Relaxed point defects in ZnSbZr6 (Fm-3m)

Each is one defect in a periodic cell, named by the atoms that it adds and removes. Nearby atoms may have rearranged, and its site needn't be the most stable one. Unless it was free, the lattice is the bulk crystal's, which may come from another functional.

One Zr vacancy (Sb6Zn6Zr35), relaxed in r2SCAN+rVV10:
47
Lattice="8.7638 -4.3819 4.3819 8.7638 4.3819 -4.3819 -4.3819 4.3819 8.7638" pbc="T T T"
Zr 6.681 4.421 -2.218
Zr 4.382 2.242 -2.14
Sb 4.344 0.017 0.018
Sb 13.183 0.018 0.017
Zr 6.574 2.179 0.003
Zr 10.964 2.189 0.002
Zn 4.382 4.382 0
Sb 8.763 4.373 0.009
Zr 4.382 6.522 2.14
Zr 4.382 -2.182 2.2
Zr 2.102 0.03 2.182
Zr 6.564 0.002 2.189
Zr 10.954 0.003 2.179
Zr 4.345 2.2 2.182
Zr 8.764 2.191 2.191
Zr 13.183 2.182 2.2
Zr 6.574 4.379 2.203
Zr -2.083 2.218 4.343
Zn 4.382 8.714 4.332
Zr 6.662 -2.2 4.412
Zr 10.847 -2.218 4.421
Zn 4.382 0 4.382
Sb 8.764 0.009 4.373
Zr 2.102 2.2 4.352
Zr 6.564 2.193 4.379
Zr 10.954 2.203 4.379
Zn 0 4.432 4.432
Sb 4.344 4.364 4.365
Zn 8.764 4.386 4.386
Zr 2.191 6.573 4.382
Zr 6.55 6.576 4.406
Zr 2.2 -0.002 6.575
Zr 6.662 -0.03 6.582
Zr 10.847 -0.039 6.6
Zr -0.012 2.176 6.631
Zr 4.382 2.182 6.564
Zr 8.775 2.249 6.558
Zr -2.191 4.382 6.573
Zr 2.168 4.358 6.569
Zr 6.573 4.382 6.573
Zr 10.977 4.406 6.576
Zr 4.37 6.515 6.588
Sb 4.42 -0.017 8.746
Zr 6.595 2.187 8.74
Zr 2.191 2.191 8.764
Zn 4.382 4.378 8.76
Zr 4.393 2.206 10.897

One Zn vacancy (Sb6Zn5Zr36), relaxed in r2SCAN+rVV10:
47
Lattice="8.7638 -4.3819 4.3819 8.7638 4.3819 -4.3819 -4.3819 4.3819 8.7638" pbc="T T T"
Zr 4.412 2.217 -2.193
Zr 6.576 4.407 -2.162
Zr 8.797 2.173 -2.148
Sb 4.385 0.027 -0.002
Zn 8.794 0.027 -0.002
Sb 13.202 0.025 0
Zr 6.597 2.213 0
Zr 10.997 2.218 0.003
Zn 4.412 4.407 -0.002
Sb 8.796 4.407 -0.024
Zr 8.791 -2.118 2.145
Zr 4.412 -2.164 2.19
Zr 2.256 0.029 2.224
Zr 6.592 0.031 2.189
Zr 10.99 0.029 2.186
Zr 4.412 2.225 2.192
Zr 8.794 2.21 2.182
Zr 13.177 2.219 2.198
Zr 0.03 2.254 2.226
Zr 2.22 4.408 2.191
Zr 6.613 4.405 2.189
Zr 4.412 6.562 2.153
Zr 6.569 -2.13 4.384
Zr 11.013 -2.133 4.379
Zn 4.413 0.021 4.375
Sb 8.792 0.004 4.38
Zr -2.161 2.217 4.381
Zr 2.232 2.216 4.386
Zr 6.604 2.219 4.381
Zr 10.974 2.217 4.378
Zn 0.029 4.409 4.382
Sb 4.414 4.431 4.382
Zn 8.794 4.414 4.387
Zr 2.194 6.569 4.382
Zr 6.636 6.565 4.378
Zr 10.951 4.406 6.538
Zr 2.221 0.026 6.572
Zr 6.593 0.031 6.573
Zr 0.029 2.215 6.564
Zr 4.412 2.226 6.58
Zr 8.794 2.21 6.57
Zr 2.215 4.407 6.575
Zr 6.615 4.404 6.571
Sb 4.41 0.028 8.786
Zr 2.21 2.218 8.758
Zr 6.607 2.222 8.762
Zr 6.629 0.028 10.924

One Sb vacancy (Sb5Zn6Zr36), relaxed in r2SCAN+rVV10:
47
Lattice="8.7638 -4.3819 4.3819 8.7638 4.3819 -4.3819 -4.3819 4.3819 8.7638" pbc="T T T"
Zr 13.145 2.189 -2.188
Sb 4.382 0 0
Zr 6.573 2.191 0
Zr 10.958 2.188 -0.003
Zn 4.387 4.378 0.044
Sb 8.764 4.382 0
Zr 8.764 -2.185 2.197
Zr 13.146 -2.188 2.189
Zr 2.191 0 2.191
Zr 6.576 0.003 2.194
Zr 10.955 0 2.191
Zr 15.334 -0.003 2.188
Zr 4.382 2.194 2.194
Zr 8.763 2.188 2.192
Zr 13.146 2.185 2.185
Zr 2.195 4.384 2.193
Zr 6.572 4.382 2.192
Zr 4.385 6.572 2.192
Zr 6.573 -2.191 4.382
Zr 10.952 -2.188 4.385
Zn 4.377 0.044 4.378
Sb 8.764 0.003 4.384
Zr 2.192 2.192 4.382
Zr 6.568 2.193 4.384
Zr 10.96 2.192 4.383
Zn 0.039 4.381 4.382
Zn 8.725 4.382 4.381
Zr 2.195 6.571 4.38
Zr 6.572 6.572 4.381
Zn 4.387 8.72 4.386
Zr 8.764 -2.189 6.57
Zr 2.193 -0.001 6.575
Zr 6.568 0.002 6.574
Zr 0 2.191 6.573
Zr 4.379 2.192 6.572
Zr 8.764 2.191 6.573
Zr 2.192 4.381 6.572
Zr 6.568 4.38 6.571
Zr 10.96 4.38 6.572
Zr 4.382 6.57 6.57
Zn 4.377 4.386 8.72
Zr 6.57 -2.189 8.763
Sb 4.382 0 8.764
Zr 2.193 2.189 8.764
Zr 6.568 2.19 8.762
Sb 8.764 4.379 8.761
Zr 6.57 0.001 10.953
